Relaxed surfaces of GaGe2SbTi4O16 (Pmma)

Miller indices refer to the conventional cell with roughly a = 6.5 Å, b = 3.0 Å, c = 25.7 Å. A slab's termination, or an adsorbate's site, needn't be the most stable one. Unless it was free, the lattice is the bulk crystal's, which may come from another functional.

A (001) slab (2 Ga, 4 Ge, 32 O, 2 Sb and 8 Ti atoms), relaxed in r2SCAN+rVV10:
48
Lattice="2.9606 0 0 0 6.437 0 0 0 39.7032" pbc="T T F"
O 0 4.828 7.333
Ti 1.48 4.828 8.364
O 1.48 0.369 8.591
O 1.48 2.85 8.591
Ga 0 1.609 8.717
O 0 4.828 9.937
O 0 1.609 10.787
Sb 0 4.828 11.799
Ti 1.48 1.609 11.928
O 1.48 3.553 11.991
O 1.48 6.103 11.991
O 0 1.609 13.265
O 0 4.828 13.838
O 1.48 0.373 15.141
Ge 0 1.609 15.109
O 1.48 2.845 15.141
Ti 1.48 4.828 15.139
O 0 4.828 16.376
O 0 1.609 17.016
Ti 1.48 1.609 18.265
O 1.48 3.604 18.273
Ge 0 4.828 18.285
O 1.48 6.051 18.273
O 0 1.609 19.533
O 0 4.828 20.171
O 1.48 0.386 21.43
Ge 0 1.609 21.418
O 1.48 2.833 21.43
Ti 1.48 4.828 21.438
O 0 4.828 22.687
O 0 1.609 23.327
Ti 1.48 1.609 24.564
O 1.48 3.592 24.563
Ge 0 4.828 24.594
O 1.48 6.064 24.563
O 0 1.609 25.865
O 0 4.828 26.438
O 1.48 0.334 27.713
O 1.48 2.884 27.713
Ti 1.48 4.828 27.775
Sb 0 1.609 27.904
O 0 4.828 28.917
O 0 1.609 29.766
Ga 0 4.828 30.986
O 1.48 3.587 31.112
O 1.48 6.068 31.112
Ti 1.48 1.609 31.339
O 0 1.609 32.37

A (001) slab (4 Ga, 8 Ge, 64 O, 4 Sb and 16 Ti atoms), relaxed in r2SCAN+rVV10 with the first 50 atoms held:
96
Lattice="2.9606 0 0 0 6.437 0 0 0 65.5417" pbc="T T F"
O 0 1.609 19.522
O 0 4.828 20.181
O 1.48 0.386 21.425
Ge 0 1.609 21.401
O 1.48 2.832 21.425
Ti 1.48 4.828 21.453
O 0 4.828 22.698
O 0 1.609 23.315
Ti 1.48 1.609 24.541
O 1.48 3.589 24.567
Ge 0 4.828 24.62
O 1.48 6.067 24.567
O 0 1.609 25.85
O 0 4.828 26.453
O 1.48 0.34 27.721
O 1.48 2.878 27.721
Ti 1.48 4.828 27.823
Sb 0 1.609 27.861
O 0 4.828 28.93
O 0 1.609 29.742
O 1.48 3.551 31.051
O 1.48 6.104 31.051
Ti 1.48 1.609 31.216
Ga 0 4.828 31.172
O 0 1.609 32.353
O 0 4.828 33.188
Ti 1.48 4.828 34.326
Ga 0 1.609 34.37
O 1.48 0.333 34.49
O 1.48 2.886 34.49
O 0 4.828 35.799
O 0 1.609 36.611
Ti 1.48 1.609 37.719
Sb 0 4.828 37.681
O 1.48 3.559 37.82
O 1.48 6.097 37.82
O 0 1.609 39.089
O 0 4.828 39.691
Ge 0 1.609 40.922
O 1.48 0.37 40.975
O 1.48 2.848 40.975
Ti 1.48 4.828 41.001
O 0 4.828 42.227
O 0 1.609 42.843
Ti 1.48 1.609 44.088
O 1.48 3.605 44.116
Ge 0 4.828 44.141
O 1.48 6.051 44.116
O 0 1.609 45.36
O 0 4.828 46.02
O 0 4.828 7.334
Ti 1.48 4.828 8.365
O 1.48 0.369 8.589
O 1.48 2.849 8.589
Ga 0 1.609 8.714
O 0 4.828 9.939
O 0 1.609 10.783
Sb 0 4.828 11.801
Ti 1.48 1.609 11.924
O 1.48 3.552 11.99
O 1.48 6.103 11.99
O 0 1.609 13.261
O 0 4.828 13.839
O 1.48 0.374 15.138
Ge 0 1.609 15.104
O 1.48 2.845 15.138
Ti 1.48 4.828 15.142
O 0 4.828 16.38
O 0 1.609 17.01
Ti 1.48 1.609 18.256
O 1.48 3.604 18.276
Ge 0 4.828 18.295
O 1.48 6.051 18.276
Ge 0 1.609 47.247
O 1.48 0.386 47.265
O 1.48 2.833 47.265
Ti 1.48 4.828 47.285
O 0 4.828 48.531
O 0 1.609 49.161
Ti 1.48 1.609 50.399
O 1.48 3.592 50.403
Ge 0 4.828 50.438
O 1.48 6.063 50.403
O 0 1.609 51.702
O 0 4.828 52.28
O 1.48 0.334 53.551
O 1.48 2.885 53.551
Ti 1.48 4.828 53.618
Sb 0 1.609 53.74
O 0 4.828 54.759
O 0 1.609 55.603
Ga 0 4.828 56.828
O 1.48 3.588 56.952
O 1.48 6.068 56.952
Ti 1.48 1.609 57.177
O 0 1.609 58.207
